Crystal record: Ca2Y3ScO8 (Cm)

This crystal was modelled from CaLu2O4 (Cmcm; itself a constructed crystal) by replacing 75% of the Lu by Y in an ordered pattern, then replacing Lu by Sc.

The geometry is from r2SCAN (VASP, 520 eV cutoff) under symmetry constraints. Single-point runs followed with the hybrid HSE06 (VASP). Values from PBEsol (VASP) follow a separate relaxation.

Computing times, on virtual CPUs of a shared Intel Xeon server
Method | k-points | One run
r2SCAN (VASP) | 10×10×3 | 3.6 min on 16 CPUs
PBEsol (VASP) | 10×10×3 | 3.1 min on 8 CPUs
TM (VASP) | 10×10×3 | 6.6 min on 8 CPUs
HSE06 (VASP) | 6×6×2 | 2.1 h on 16 CPUs
One run is the wall time to compute the 14-atom cell from scratch, at fixed geometry with those k-points, plus any analysis of its bands, orbitals and charges, which differs between methods.

The crystal is monoclinic (Cm). Its primitive cell in extended XYZ format, in Å:
14
Lattice="1.6291 -5.4111 0.0353 1.6291 5.4111 -0.0353 0 -0.0703 10.7753" pbc="T T T"
O 1.629 -5.47 10.716
O 1.629 -5.426 5.466
O 1.629 -0.403 2.666
O 1.629 0.374 8.182
O 1.629 -2.494 6.661
O 1.629 2.472 4.145
O 1.629 2.453 1.123
O 1.629 -2.721 9.569
Ca 1.629 -4.194 2.674
Ca 1.629 4.163 8.136
Y 1.629 -1.443 0.742
Y 1.629 1.422 6.242
Y 1.629 -1.446 4.596
Sc 1.629 1.362 9.966

Ca has 6 O at 2.30 to 2.60 Å; Y has 6 O at 2.19 to 2.35 Å; Sc has 6 O at 2.04 to 2.28 Å.

At 0 K, the machine-learned potential MACE-MPA-0 finds no imaginary vibration in a supercell of 56 atoms.

Property | r2SCAN | HSE06 | PBEsol
Band gap (eV) | 3.56 | 4.64 | 2.98
Formation energy (eV/atom) | −3.667 | n/a | −3.450
Volume per atom (Å³) | 13.57 | n/a | 13.31
Harmonic-mean electron mass (m_e) | 0.862 | n/a | 0.851

In r2SCAN the gap is indirect; the valence edge is mainly O p; the conduction edge is mainly Y d and Sc d.